Relaxed surfaces of KTe4Zr30N10Ge6Si2 (P2/m)

Miller indices refer to the conventional cell with roughly a = 33.4 Å, b = 3.5 Å, c = 8.6 Å, beta = 90.8°. A slab's termination, or an adsorbate's site, needn't be the most stable one. Unless it was free, the lattice is the bulk crystal's, which may come from another functional.

A (100) slab (12 Ge, 2 K, 20 N, 4 Si, 8 Te and 60 Zr atoms), relaxed in r2SCAN:
106
Lattice="7.0558 0 0 0 8.6017 0 0 0 48.9663" pbc="T T F"
K 0 8.538 8.079
Te 1.768 1.929 10.171
Te 5.288 1.929 10.171
Te 0 6.204 10.499
Te 3.528 6.235 10.481
Zr 0 0.28 11.998
Zr 3.528 0.272 11.972
Zr 0 3.562 11.973
Zr 3.528 3.572 11.966
Zr 1.768 6.225 12.789
Zr 5.288 6.225 12.789
N 1.767 4.035 13.317
N 5.289 4.035 13.317
N 1.769 8.409 13.327
N 5.286 8.409 13.327
Zr 1.766 1.924 14.092
Zr 5.29 1.924 14.092
Zr 0 4.511 14.815
Zr 3.528 4.51 14.815
Zr 0 7.936 14.823
Zr 3.528 7.938 14.821
Ge 0 1.924 16.177
Ge 3.528 1.923 16.177
Ge 1.764 6.222 16.159
Ge 5.291 6.222 16.159
Zr 1.764 0.219 17.497
Zr 5.292 0.219 17.497
Zr 1.764 3.627 17.495
Zr 5.291 3.627 17.495
Zr 0 6.224 18.278
Zr 3.528 6.224 18.278
N 0 4.074 18.937
N 3.528 4.074 18.937
N 0 8.373 18.938
N 3.528 8.374 18.939
Zr 0 1.923 19.609
Zr 3.528 1.923 19.61
Zr 1.764 4.511 20.379
Zr 5.292 4.511 20.379
Zr 1.764 7.937 20.38
Zr 5.292 7.937 20.38
Si 1.764 1.923 21.679
Si 5.292 1.923 21.679
Ge 0 6.224 21.735
Ge 3.528 6.224 21.734
Zr 0 0.239 23.036
Zr 3.528 0.239 23.036
Zr 0 3.606 23.035
Zr 3.528 3.606 23.035
Zr 1.764 6.224 23.839
Zr 5.292 6.224 23.839
N 1.764 4.073 24.483
N 5.292 4.073 24.483
N 1.764 8.374 24.483
N 5.292 8.374 24.483
Zr 1.764 1.923 25.127
Zr 5.292 1.923 25.127
Zr 0 4.54 25.931
Zr 3.528 4.54 25.931
Zr 0 7.907 25.931
Zr 3.528 7.907 25.931
Ge 0 1.923 27.232
Ge 3.528 1.923 27.232
Si 1.764 6.223 27.288
Si 5.292 6.223 27.288
Zr 1.764 0.209 28.587
Zr 5.292 0.209 28.587
Zr 1.764 3.636 28.587
Zr 5.292 3.636 28.587
Zr 0 6.223 29.356
Zr 3.528 6.223 29.357
N 0 4.072 30.029
N 3.528 4.072 30.03
N 0 8.374 30.028
N 3.528 8.375 30.028
Zr 0 1.922 30.688
Zr 3.528 1.922 30.689
Zr 1.764 4.52 31.471
Zr 5.292 4.52 31.471
Zr 1.764 7.927 31.47
Zr 5.292 7.927 31.47
Ge 1.763 1.924 32.808
Ge 5.292 1.924 32.808
Ge 0 6.223 32.789
Ge 3.528 6.222 32.79
Zr 0 0.209 34.145
Zr 3.528 0.21 34.143
Zr 0 3.636 34.151
Zr 3.528 3.636 34.152
Zr 1.762 6.222 34.874
Zr 5.294 6.222 34.874
N 1.761 4.111 35.65
N 5.295 4.111 35.65
N 1.759 8.339 35.64
N 5.297 8.339 35.64
Zr 1.76 1.922 36.178
Zr 5.296 1.922 36.178
Zr 0 4.575 37
Zr 3.528 4.584 36.993
Zr 0 7.874 36.994
Zr 3.528 7.866 36.969
Te 0 1.911 38.485
Te 3.528 1.942 38.468
Te 1.76 6.217 38.795
Te 5.296 6.217 38.795
K 3.528 8.21 40.887

A (113) slab (30 Ge, 5 K, 50 N, 10 Si, 20 Te and 150 Zr atoms), relaxed in r2SCAN with the first 104 atoms held:
265
Lattice="13.6383 0 0 2.4505 33.5057 0 0 0 27.6802" pbc="T T F"
Zr 2.267 6.38 11.648
Ge 8.009 24.409 11.71
Ge 14.825 24.392 11.705
N 9.339 4.847 11.842
Zr 9.081 9.042 11.847
Zr 6.638 11.166 11.802
Zr 3.63 23.061 11.813
N 10.731 21.598 12.047
Zr 10.455 25.736 12.027
Zr 8.006 27.773 11.966
Zr 13.457 15.384 12.127
Zr 11.026 17.483 12.094
Te 5.264 1.675 12.179
Te 12.095 1.984 12.217
Zr 2.859 3.496 12.156
N 2.543 10.455 12.304
Zr 4.188 20.134 12.276
Ge 6.638 18.766 12.388
Si 13.457 18.821 12.392
Zr 7.677 3.446 12.488
Zr 5.27 5.579 12.487
Zr 2.25 17.453 12.481
N 3.892 27.188 12.454
N 9.363 15.982 12.731
Zr 9.087 20.101 12.708
Zr 6.637 22.211 12.653
Zr 12.088 9.753 12.809
Zr 9.639 11.863 12.754
N 1.196 4.777 13.007
Zr 2.838 14.512 12.98
Zr 13.456 26.386 12.974
Zr 11.049 28.518 12.974
Si 5.269 13.143 13.07
Ge 12.088 13.199 13.074
Zr 0.899 11.831 13.186
N 2.544 21.51 13.158
Te 6.631 29.981 13.245
Zr 5.269 16.581 13.335
Zr 2.229 28.469 13.306
Te 13.461 30.289 13.283
Zr 8.271 6.229 13.435
N 7.995 10.367 13.414
Zr 7.7 14.482 13.368
Zr 10.72 4.192 13.496
Zr 1.458 8.904 13.649
Zr 9.645 22.923 13.615
N 9.387 27.118 13.62
Zr 12.088 20.799 13.66
Ge 3.901 7.573 13.756
Ge 10.717 7.556 13.752
N 1.175 15.897 13.84
Zr 2.821 25.584 13.814
K 2.4 32.65 13.84
Zr 13.167 6.209 13.866
Ge 5.271 24.238 13.928
Ge 12.087 24.221 13.924
Zr 3.9 10.994 14.02
Zr 14.531 22.889 14.031
N 6.601 4.676 14.06
Zr 6.343 8.87 14.065
Zr 7.718 25.564 14.245
Zr 5.268 27.602 14.184
Zr 10.719 15.213 14.345
Zr 8.288 17.311 14.312
N 7.993 21.426 14.266
Te 2.527 1.504 14.397
Te 9.357 1.812 14.435
Zr 13.759 3.325 14.374
N 13.444 10.283 14.522
Zr 15.089 19.963 14.494
Ge 3.9 18.594 14.606
Si 10.719 18.65 14.611
Zr 4.939 3.275 14.706
Zr 2.533 5.407 14.706
Zr 13.15 17.281 14.7
N 14.793 27.016 14.673
N 6.625 15.811 14.949
Zr 6.349 19.93 14.927
Zr 3.9 22.04 14.872
Zr 9.351 9.582 15.027
Zr 6.901 11.692 14.972
N 12.096 4.606 15.226
Zr 13.739 14.341 15.199
Zr 10.718 26.215 15.193
Zr 8.311 28.347 15.193
Si 2.531 12.972 15.288
Ge 9.35 13.028 15.292
Zr 11.8 11.659 15.404
N 13.445 21.339 15.376
Zr 13.13 28.298 15.525
Te 3.893 29.81 15.463
Te 10.724 30.118 15.501
N 5.257 10.196 15.633
Zr 4.962 14.311 15.586
Zr 2.531 16.409 15.553
Zr 7.982 4.02 15.714
Zr 5.533 6.058 15.654
Zr 6.908 22.752 15.833
N 6.649 26.947 15.839
Zr 12.358 8.733 15.868
Zr 9.35 20.628 15.879
Ge 1.163 7.402 15.975
Ge 7.98 7.384 15.97
Zr 13.721 25.413 16.032
K 7.165 4.724 6.54
Te 5.285 28.782 6.873
Te 4.111 3.35 7.24
Zr 3.873 10.048 8.539
Zr 1.223 11.993 8.481
Ge 3.8 13.364 8.523
Si 10.591 13.726 8.62
Zr 8.022 14.916 8.736
N 14.515 16.21 8.699
Zr 5.208 26.51 8.677
Zr 2.894 28.59 8.755
Zr 6.23 12.213 8.916
N 6.388 5.342 8.992
Ge 2.422 7.693 9.041
Zr 13.133 14.763 9.04
Zr 10.625 16.659 8.989
Zr 7.294 28.778 9.031
Zr 2.483 4.738 9.063
Zr 13.423 6.469 9.125
N 7.749 21.937 9.148
Ge 3.776 24.181 9.14
Ge 9.412 8.023 9.176
N 13.396 10.726 9.225
Zr 6.842 9.258 9.285
Zr 14.802 23.081 9.326
Zr 3.856 21.22 9.35
Ge 10.812 24.736 9.382
Zr 8.14 25.91 9.432
N 14.879 27.538 9.438
Te 8.199 2.484 9.468
Zr 4.982 6.722 9.521
Zr 9.337 11.347 9.578
Zr 11.863 9.238 9.706
N 6.571 16.164 9.665
Zr 6.338 23.291 9.684
Zr 10.677 27.579 9.729
Zr 5.492 3.726 9.83
Zr 2.529 15.545 9.794
Te 1.413 2.224 9.945
N 12.023 5.069 9.862
Zr 13.714 17.613 9.917
Zr 13.293 25.96 9.851
Ge 9.511 18.973 10.048
N 5.232 10.639 10.14
Si 2.683 18.923 10.131
Zr 6.919 20.344 10.089
N 13.37 21.764 10.081
Zr 8.012 5.761 10.211
Zr 5.034 17.542 10.33
Zr 9.366 22.438 10.348
N 6.536 27.259 10.347
Zr 10.557 3.674 10.426
Zr 12.309 12.076 10.519
N 12.072 16.136 10.538
Zr 1.261 9.818 10.554
Zr 11.856 20.309 10.58
Te 9.509 30.06 10.617
N 3.909 5 10.746
Zr 5.514 14.606 10.739
Zr 2.673 26.374 10.689
K 5.835 32.686 10.681
Ge 1.193 13.409 10.849
Si 7.999 13.28 10.858
N 5.272 21.679 10.943
Zr 13.827 28.666 10.871
Te 2.77 30.582 10.858
Zr 3.594 12.005 11.018
Zr 8.061 16.839 11.093
Zr 4.944 28.599 11.142
Zr 10.953 6.473 11.196
N 10.688 10.543 11.166
Zr 10.396 14.626 11.228
Zr 13.522 4.329 11.268
Zr 14.876 20.885 11.412
Zr 12.328 23.162 11.368
N 12.109 27.294 11.392
Ge 6.666 7.718 11.545
Ge 13.441 7.733 11.522
Zr 4.203 9.078 11.461
N 3.892 16.068 11.594
Zr 5.563 25.721 11.638
Zr 10.425 6.074 16.04
N 12.108 15.72 16.076
Ge 9.325 24.073 16.137
Zr 11.789 22.711 16.219
Ge 2.544 24.054 16.165
N 3.878 4.503 16.289
Zr 3.66 8.647 16.312
Zr 1.091 10.924 16.275
Zr 2.467 27.464 16.412
Zr 11.045 3.196 16.54
Zr 5.609 17.173 16.456
N 5.291 21.248 16.512
Zr 5.034 25.318 16.485
Zr 7.923 14.956 16.584
N 10.714 10.12 16.738
Zr 12.399 19.777 16.669
Te 13.218 1.214 16.824
Zr 2.162 3.131 16.809
Ge 14.798 18.38 16.823
Si 8.001 18.512 16.822
Zr 10.487 17.174 16.94
N 12.079 26.795 16.933
Zr 13.313 5.424 16.993
K 12.601 32.614 17
Te 6.48 1.737 17.068
Zr 4.092 11.53 17.095
N 3.946 15.656 17.114
Zr 14.722 21.962 17.145
Zr 3.675 19.677 17.182
N 9.451 4.538 17.335
Zr 6.622 9.363 17.33
Zr 5.431 28.118 17.254
Zr 10.921 14.246 17.386
N 10.765 21.146 17.543
Zr 7.977 26.03 17.468
N 2.612 10.039 17.592
Zr 9.068 11.457 17.589
Ge 6.472 12.821 17.634
Si 13.36 12.964 17.621
Zr 2.345 14.155 17.72
Te 14.577 29.57 17.733
Zr 2.695 5.84 17.828
Zr 13.456 16.208 17.768
N 3.965 26.723 17.818
Zr 10.496 28.067 17.85
Zr 5.312 4.219 17.953
Zr 9.654 8.511 17.997
N 9.409 15.635 18.033
Zr 4.119 22.532 17.975
Zr 6.656 20.44 18.091
N 1.11 4.26 18.241
Zr 7.848 5.888 18.249
Zr 11.009 25.071 18.156
Te 7.789 29.308 18.212
Ge 5.175 7.066 18.295
Zr 12.141 10.605 18.319
Zr 1.184 8.72 18.351
Zr 9.153 22.526 18.395
N 8.239 9.861 18.528
N 2.583 21.044 18.453
Ge 6.573 23.762 18.5
Ge 12.216 7.629 18.55
Zr 2.941 17.017 18.594
Ge 13.571 24.112 18.646
Zr 2.567 25.325 18.557
Zr 13.504 27.059 18.618
Zr 8.694 3.022 18.651
Zr 5.29 15.057 18.708
N 9.602 26.448 18.687
Zr 9.789 19.571 18.774
Zr 13.096 3.208 18.926
Zr 7.943 16.873 18.939
Zr 10.783 5.293 19.001
Si 5.364 18.119 19.032
Ge 12.192 18.325 19.118
Zr 12.127 21.761 19.143
Zr 14.742 19.748 19.183
Te 11.876 28.456 20.437
Te 10.705 3.022 20.807
K 8.83 27.069 21.141

A (001) slab (12 Ge, 2 K, 20 N, 4 Si, 8 Te and 60 Zr atoms), relaxed in r2SCAN with the first 53 atoms held:
106
Lattice="3.5279 0 0 0 33.4095 0 0 0 31.4649" pbc="T T F"
Zr 0 26.472 12.183
Zr 0 15.369 12.307
Zr 1.764 20.92 12.261
Zr 0 4.323 12.425
Zr 1.764 9.83 12.401
N 1.764 27.972 12.635
N 0 22.366 12.678
K 0 0.117 12.754
N 0 11.278 12.83
N 1.764 16.822 12.754
N 1.764 5.672 12.873
Zr 1.764 23.814 13.107
Zr 0 29.321 13.083
Zr 1.764 12.724 13.247
Zr 0 18.275 13.201
Zr 0 7.172 13.325
Te 1.764 31.157 14.702
Zr 0 21.725 14.838
Ge 0 25.156 14.792
Zr 1.764 27.242 14.765
Ge 0 14.103 14.942
Zr 1.764 16.208 14.913
Si 1.764 19.655 14.866
Ge 1.764 8.529 15.021
Zr 0 10.647 14.988
Te 0 2.856 15.084
Zr 1.764 5.155 15.062
Zr 0 29.39 16.381
Zr 1.764 23.862 16.512
Zr 0 18.321 16.568
Zr 0 7.205 16.748
Zr 1.764 12.77 16.673
N 1.764 28.05 16.864
N 0 22.426 16.98
N 0 11.335 17.129
N 1.764 16.881 17.054
N 1.764 5.711 17.245
Zr 1.764 20.991 17.436
Zr 0 26.556 17.361
Zr 0 15.44 17.541
Zr 1.764 9.899 17.597
Zr 0 4.371 17.728
Zr 1.764 28.606 19.047
Te 0 30.906 19.025
Zr 0 23.114 19.121
Ge 1.764 25.232 19.088
Si 1.764 14.106 19.243
Zr 1.764 17.553 19.196
Ge 0 19.658 19.167
Zr 1.764 6.519 19.344
Ge 0 8.605 19.317
Zr 0 12.036 19.271
Te 1.764 2.604 19.407
Zr 1.764 23.744 7.994
Zr 0 18.194 8.078
Zr 0 29.225 8.057
Zr 0 7.068 8.23
Zr 1.764 12.705 8.175
N 1.764 27.93 8.154
N 0 22.372 8.298
N 0 11.315 8.435
N 1.764 16.86 8.386
N 1.764 5.655 8.626
Zr 0 26.433 8.66
Zr 1.764 20.921 8.805
Zr 1.764 9.849 8.915
Zr 0 15.363 8.936
Zr 0 4.394 9.308
Ge 1.764 25.162 10.446
Te 0 30.801 10.435
Ge 0 19.586 10.536
Zr 0 23.012 10.523
Zr 1.764 28.444 10.457
Si 1.764 14.026 10.617
Zr 1.764 17.462 10.615
Ge 0 8.589 10.658
Zr 0 11.93 10.675
Te 1.764 2.47 10.793
Zr 1.764 6.505 10.79
Zr 1.764 21.056 20.837
Zr 0 26.585 20.781
Zr 0 15.497 20.897
Zr 0 4.478 21.014
Zr 1.764 9.978 20.986
N 1.764 28.052 21.196
N 1.764 16.918 21.346
N 0 22.477 21.287
N 0 11.393 21.433
N 1.764 5.817 21.472
K 0 0.187 21.621
Zr 0 29.458 21.639
Zr 0 18.429 21.818
Zr 1.764 23.958 21.766
Zr 0 7.365 21.933
Zr 1.764 12.886 21.886
Zr 0 21.795 23.331
Zr 1.764 27.361 23.255
Zr 1.764 16.33 23.4
Si 1.764 19.787 23.399
Zr 0 10.785 23.483
Ge 0 25.296 23.463
Zr 1.764 5.47 23.56
Ge 1.764 8.685 23.646
Ge 0 14.246 23.567
Te 0 3.21 23.703
Te 1.764 30.499 23.651

A (31-2) slab (24 Ge, 4 K, 40 N, 8 Si, 16 Te and 120 Zr atoms), relaxed in r2SCAN with the first 84 atoms held:
212
Lattice="11.1253 0 0 4.061 34.3264 0 0 0 25.7161" pbc="T T F"
Zr 7.02 7.991 10.927
Zr 10.139 8.757 11.031
Zr 5.9 13.674 10.984
Zr 4.781 19.357 11.043
Zr 9.411 5.849 11.104
Zr 9.02 14.487 11.078
Zr 7.923 20.207 11.146
Zr 3.662 25.083 11.091
Zr 1.457 6.721 11.227
Zr 8.335 11.552 11.194
Zr 7.202 17.255 11.235
Zr 6.79 25.911 11.187
Zr 13.668 30.742 11.154
Zr 11.463 12.379 11.291
Zr 10.344 18.106 11.339
Zr 6.105 22.976 11.304
Zr 5.714 31.614 11.277
Zr 9.225 23.788 11.397
Zr 4.986 28.706 11.351
Zr 8.105 29.471 11.454
Zr 4.623 6.018 11.717
Zr 3.465 11.684 11.747
Te 7.013 4.18 11.822
Ge 5.901 10.335 11.774
Si 4.781 16.002 11.836
Zr 2.36 17.391 11.811
Zr 12.344 23.103 11.844
Ge 3.662 21.72 11.886
Ge 13.671 27.459 11.933
Zr 11.227 28.821 11.895
Te 12.542 33.292 11.947
N 8.651 7.541 12.409
N 3.144 7.571 12.448
K 4.413 1.882 12.518
N 1.999 13.336 12.465
N 7.563 13.334 12.467
N 6.444 19.045 12.518
N 12.006 19.045 12.518
N 5.324 24.756 12.569
N 10.888 24.754 12.571
N 4.236 30.549 12.627
N 9.744 30.519 12.588
Te 11.471 4.798 13.089
Zr 1.66 9.269 13.14
Ge 10.341 10.631 13.103
Zr 11.668 14.987 13.192
Ge 9.225 16.37 13.15
Zr 10.527 20.699 13.225
Si 8.106 22.088 13.2
Te 5.874 33.911 13.214
Zr 9.422 26.406 13.289
Ge 6.987 27.755 13.262
Zr 8.264 32.072 13.318
Zr 4.783 8.619 13.582
Zr 3.663 14.302 13.639
Zr 7.901 9.384 13.685
Zr 6.782 15.114 13.732
Zr 2.544 19.984 13.697
Zr 12.55 25.711 13.745
Zr 7.173 6.476 13.759
Zr 6.098 12.179 13.849
Zr 5.686 20.835 13.8
Zr 4.552 26.538 13.842
Zr 11.43 31.369 13.809
Zr 10.345 7.348 13.881
Zr 9.225 13.007 13.945
Zr 4.964 17.883 13.89
Zr 14.602 32.241 13.931
Zr 8.106 18.733 13.993
Zr 3.868 23.604 13.958
Zr 13.874 29.333 14.005
Zr 6.987 24.416 14.051
Zr 5.867 30.099 14.109
Zr 2.386 6.645 14.372
Ge 3.663 10.962 14.429
Zr 12.353 12.311 14.401
Te 4.776 4.807 14.476
Si 2.544 16.629 14.49
Zr 11.248 18.019 14.466
Ge 12.55 22.347 14.54
Zr 10.107 23.731 14.498
Ge 11.434 28.087 14.587
Zr 8.99 29.448 14.55
Te 10.304 33.92 14.601
Te 5.506 5.538 6.507
Te 10.165 31.377 7.224
Ge 3.644 9.417 7.758
Ge 2.503 15.088 7.774
Ge 11.406 26.424 7.846
Zr 6.001 8.08 7.921
Si 12.544 20.813 7.895
Zr 4.889 13.873 8.058
Zr 3.721 19.514 8.11
Zr 13.751 25.195 8.148
Te 9.182 4.213 8.29
Zr 12.728 30.982 8.328
Zr 3.567 6.551 8.385
Zr 9.202 7.317 8.398
Zr 1.091 8.275 8.437
Zr 8.091 13.017 8.423
Zr 11.145 13.906 8.508
Zr 7.006 18.697 8.47
Zr 5.867 24.411 8.528
Zr 4.681 29.741 8.537
Zr 2.498 11.818 8.639
Zr 10.064 19.63 8.58
Zr 8.923 25.285 8.599
Zr 11.714 5.331 8.692
Zr 10.52 10.914 8.688
Zr 9.395 16.604 8.74
Zr 12.522 17.479 8.682
Zr 11.393 23.15 8.745
Ge 8.043 9.776 8.844
Zr 8.309 22.289 8.813
Zr 7.188 27.99 8.835
Zr 10.27 28.789 8.773
Zr 7.772 30.924 8.771
Ge 5.846 21.112 9.026
Ge 4.698 26.854 9.041
Te 3.946 32.526 9.04
Zr 5.541 11.098 9.141
Si 6.977 15.407 9.067
Zr 6.704 5.467 9.187
Zr 4.45 16.745 9.217
Zr 3.314 22.447 9.239
Zr 13.277 28.146 9.291
N 5.297 7.039 9.808
N 10.864 6.992 9.807
N 9.753 12.687 9.847
N 4.156 12.768 9.841
N 8.647 18.397 9.897
N 3.042 18.451 9.897
N 7.522 24.091 9.945
N 13.054 24.15 9.941
N 6.392 29.84 10.025
N 11.892 29.869 9.959
Te 2.819 4.226 10.124
Te 8.174 33.323 10.439
Zr 3.875 8.699 10.543
Ge 1.464 10.067 10.465
Ge 11.467 15.771 10.507
Zr 2.768 14.414 10.568
Zr 12.745 20.114 10.608
Si 10.346 21.481 10.567
Ge 9.227 27.125 10.63
Zr 10.435 31.45 10.636
Zr 11.643 25.8 10.653
K 10.753 1.639 10.954
N 6.444 8.213 15.046
N 12.083 8.192 15.121
N 10.928 13.938 15.146
N 5.32 13.982 15.136
N 4.197 19.688 15.183
N 9.799 19.657 15.191
N 3.071 25.409 15.24
N 8.678 25.365 15.249
N 13.115 31.152 15.247
N 7.505 31.163 15.259
Zr 10.664 9.866 15.81
Te 8.931 5.428 15.948
Ge 8.163 11.226 15.911
Zr 9.482 15.585 15.889
Ge 7.032 17.01 15.945
Zr 8.34 21.312 15.902
Si 5.9 22.735 15.927
Zr 7.241 27.018 15.994
K 1.684 2.725 16.136
Ge 4.775 28.42 16.083
Zr 6.071 32.773 16.067
Zr 2.624 9.229 16.284
Zr 5.686 10.08 16.282
Zr 4.593 15.783 16.255
Zr 3.494 21.481 16.329
Te 10.582 0.004 16.362
Zr 5.023 7.149 16.381
Zr 12.629 14.965 16.35
Zr 11.497 20.653 16.419
Zr 13.475 27.199 16.374
Zr 12.286 32.844 16.36
Zr 8.182 8.199 16.506
Zr 3.847 12.833 16.501
Zr 2.712 18.519 16.531
Zr 10.372 26.375 16.464
Zr 7.046 13.615 16.581
Zr 5.928 19.367 16.628
Zr 12.721 24.248 16.605
Zr 9.204 32.036 16.574
K 6.431 2.497 16.675
Zr 4.805 25.051 16.682
Zr 11.597 29.966 16.68
Zr 3.665 30.803 16.708
Zr 11.15 7.079 16.811
Zr 10.223 12.879 16.949
Zr 9.089 18.624 17.012
Zr 7.947 24.305 17.058
Zr 6.828 30.051 17.089
Ge 1.415 11.511 17.201
Si 11.378 17.216 17.163
N 4.423 8.834 17.253
N 3.336 14.611 17.307
N 13.331 20.303 17.348
Ge 10.277 22.942 17.284
N 10.024 8.581 17.377
N 8.801 14.275 17.353
N 7.678 20.034 17.406
N 12.205 26.027 17.411
Ge 9.144 28.692 17.351
Te 2.516 5.939 17.51
N 6.558 25.729 17.464
N 5.436 31.505 17.485
N 11.041 31.772 17.5
Te 3.816 0.135 17.561

A (211) slab (24 Ge, 4 K, 40 N, 8 Si, 16 Te and 120 Zr atoms), relaxed in r2SCAN with the first 78 atoms held:
212
Lattice="9.297 0 0 2.2561 34.0718 0 0 0 28.2501" pbc="T T F"
Ge 4.418 23.414 11.813
Ge 9.071 23.431 11.818
Zr 5.532 2.181 11.909
N 0.386 3.518 11.969
Zr 2.895 27.667 12.029
Zr 4.664 5.033 12.118
Zr 9.957 13.405 12.122
N 6.41 20.546 12.071
Zr 3.081 8.545 12.16
Ge 8.399 17.645 12.321
Si 3.75 17.699 12.332
Zr 2.175 21.928 12.521
Zr 9.067 26.739 12.48
Zr 9.305 7.65 12.64
N 5.74 14.789 12.58
Zr 2.413 2.839 12.681
Ge 3.081 11.934 12.84
Si 7.729 11.879 12.829
Zr 1.523 16.173 13.039
Zr 8.398 21.033 13
Zr 6.815 24.546 13.043
Zr 8.584 1.912 13.132
N 5.07 9.032 13.09
N 1.796 26.06 13.191
Ge 2.408 6.147 13.343
Ge 7.061 6.164 13.348
Zr 5.947 27.397 13.252
Zr 0.827 10.411 13.536
Zr 7.729 15.259 13.507
N 4.431 3.212 13.6
Zr 6.144 18.781 13.55
N 10.387 20.227 13.671
Te 1.752 0.262 13.832
Zr 5.325 21.673 13.788
Zr 3.748 25.138 13.823
Te 8.64 34.031 13.764
Zr 9.455 4.633 14.042
Zr 7.06 9.529 14.022
Zr 5.502 13.015 14.07
N 9.719 14.468 14.181
K 6.198 31.504 14.181
Zr 4.639 15.921 14.292
Zr 3.08 19.407 14.339
Zr 9.983 24.303 14.319
Zr 6.392 3.798 14.538
Te 8.388 28.674 14.529
Zr 4.816 7.264 14.573
Te 3.757 28.977 14.597
N 9.051 8.709 14.69
Zr 3.996 10.156 14.811
Zr 9.314 18.526 14.825
N 5.709 25.725 14.761
Zr 2.411 13.677 14.854
Ge 3.08 22.772 15.014
Ge 7.732 22.789 15.019
Zr 4.193 1.539 15.109
N 8.345 2.876 15.17
Zr 10.854 27.025 15.229
Zr 3.325 4.391 15.318
Zr 8.618 12.763 15.323
N 5.071 19.904 15.271
Zr 1.743 7.903 15.361
Ge 7.06 17.003 15.521
Si 2.411 17.057 15.532
Zr 10.133 21.286 15.721
Zr 7.728 26.097 15.68
Zr 7.966 7.008 15.84
N 4.401 14.147 15.781
Zr 1.074 2.197 15.881
Si 6.391 11.237 16.029
Ge 1.742 11.292 16.04
Zr 9.481 15.531 16.239
Zr 7.059 20.391 16.201
Zr 5.477 23.904 16.243
Zr 7.245 1.27 16.332
N 3.731 8.39 16.29
N 9.754 25.418 16.392
Zr 4.609 26.755 16.452
K 7.353 26.49 6.304
Te 2.531 27.929 6.703
Te 6.382 29.508 7.579
Zr 5.902 21.051 8.146
Zr 3.43 25.528 8.105
N 3.136 15.515 8.237
Zr 7.245 17.154 8.213
Zr 9.062 4.929 8.311
Zr 7.341 8.523 8.365
Ge 5.7 23.956 8.44
Zr 5.069 14.999 8.523
Ge 10.518 24.081 8.526
Zr 2.636 19.798 8.627
N 2.446 9.724 8.723
Zr 6.705 11.416 8.651
N 8.37 26.792 8.75
Zr 6.805 2.907 8.917
Zr 4.401 9.224 8.944
Ge 9.766 18.171 8.9
N 1.506 4.022 9.002
Zr 6.065 5.769 8.97
Si 5.133 18.51 8.995
Zr 1.99 14.059 9.06
Zr 10.349 27.152 9.102
Zr 4.232 28.338 9.07
N 7.641 21.147 9.172
Zr 3.59 3.784 9.442
Zr 3.436 22.571 9.428
Zr 1.292 8.25 9.51
Si 9.111 12.457 9.528
Ge 4.408 12.574 9.468
N 7.027 15.532 9.496
Zr 9.63 21.703 9.726
Zr 8.085 25.043 9.745
K 7.466 32.072 9.669
Zr 2.839 16.85 9.823
Ge 3.694 6.761 9.989
N 6.395 9.675 9.976
N 3.121 26.656 10.034
Zr 7.287 28.003 9.978
Zr 0.567 2.479 10.071
Ge 8.399 6.77 10.156
Te 7.714 0.502 10.301
Te 3.224 1.053 10.3
Zr 2.138 11.031 10.298
N 5.709 3.904 10.441
Zr 9.041 15.913 10.379
Zr 7.473 19.367 10.37
N 2.371 20.859 10.514
Zr 6.633 22.347 10.719
Zr 5.111 25.74 10.664
Zr 6.861 13.662 10.849
Zr 1.452 5.292 10.93
Zr 8.4 10.183 10.895
N 1.78 15.096 10.973
Te 9.783 29.285 11.006
Zr 5.92 16.605 11.136
Zr 4.433 20.053 11.145
Zr 2.027 24.933 11.136
Zr 7.712 4.458 11.38
Zr 6.129 7.919 11.383
Te 5.141 29.765 11.378
N 1.087 9.336 11.473
N 7.084 26.373 11.521
Zr 5.313 10.818 11.602
Zr 1.321 19.167 11.603
Zr 3.782 14.285 11.67
Ge 5.751 5.511 16.512
Ge 1.072 5.523 16.57
Zr 6.359 14.639 16.726
N 3.053 2.559 16.844
Zr 8.814 9.787 16.77
Zr 4.828 18.111 16.771
N 9.044 19.588 16.892
Zr 4.007 21.008 16.981
Zr 2.427 24.473 16.984
Te 7.284 33.235 16.968
Zr 8.11 4.011 17.216
Zr 5.707 8.892 17.229
Zr 4.213 12.319 17.181
N 8.379 13.839 17.338
Zr 8.688 23.642 17.433
Te 2.611 33.733 17.372
Zr 3.302 15.277 17.524
Zr 1.733 18.737 17.473
Zr 3.517 6.601 17.635
Zr 5.035 3.191 17.679
N 7.78 8.091 17.85
N 4.43 25.029 17.92
Zr 2.673 9.587 18.003
Zr 1.122 13.052 17.995
Zr 7.991 17.858 18.069
Te 6.916 27.882 18.06
Te 2.429 28.433 18.057
Ge 1.736 22.16 18.217
N 7.01 2.276 18.33
Zr 9.573 26.46 18.288
Zr 2.852 0.931 18.423
Zr 7.356 12.09 18.418
N 3.744 19.25 18.389
Ge 6.448 22.167 18.378
Zr 0.509 7.245 18.647
Zr 2.068 3.905 18.657
N 3.152 13.435 18.846
Si 10.308 16.447 18.825
Zr 8.842 20.662 18.847
K 4.958 30.935 18.75
Zr 6.719 6.382 18.912
Ge 5.713 16.311 18.921
Zr 6.55 25.151 18.918
N 2.503 7.811 19.191
Zr 8.174 14.876 19.243
Zr 5.901 0.565 19.307
Zr 9.076 1.794 19.289
Si 5.061 10.515 19.365
Zr 5.741 19.696 19.419
Zr 4.075 23.164 19.389
N 8.637 24.915 19.356
Zr 3.338 26.03 19.446
Ge 9.673 10.837 19.514
N 1.755 2.145 19.575
N 7.694 19.186 19.636
Zr 7.527 9.196 19.728
Zr 3.423 17.506 19.721
Ge 8.898 4.839 19.823
Zr 5.069 13.83 19.767
Ge 4.459 5.03 19.862
Zr 2.804 20.397 19.998
Zr 10.378 24.015 20.05
Zr 4.251 7.898 20.199
Zr 2.916 11.806 20.167
Zr 6.677 3.404 20.266
Te 6.015 33.547 20.771
Te 7.58 0.987 21.638
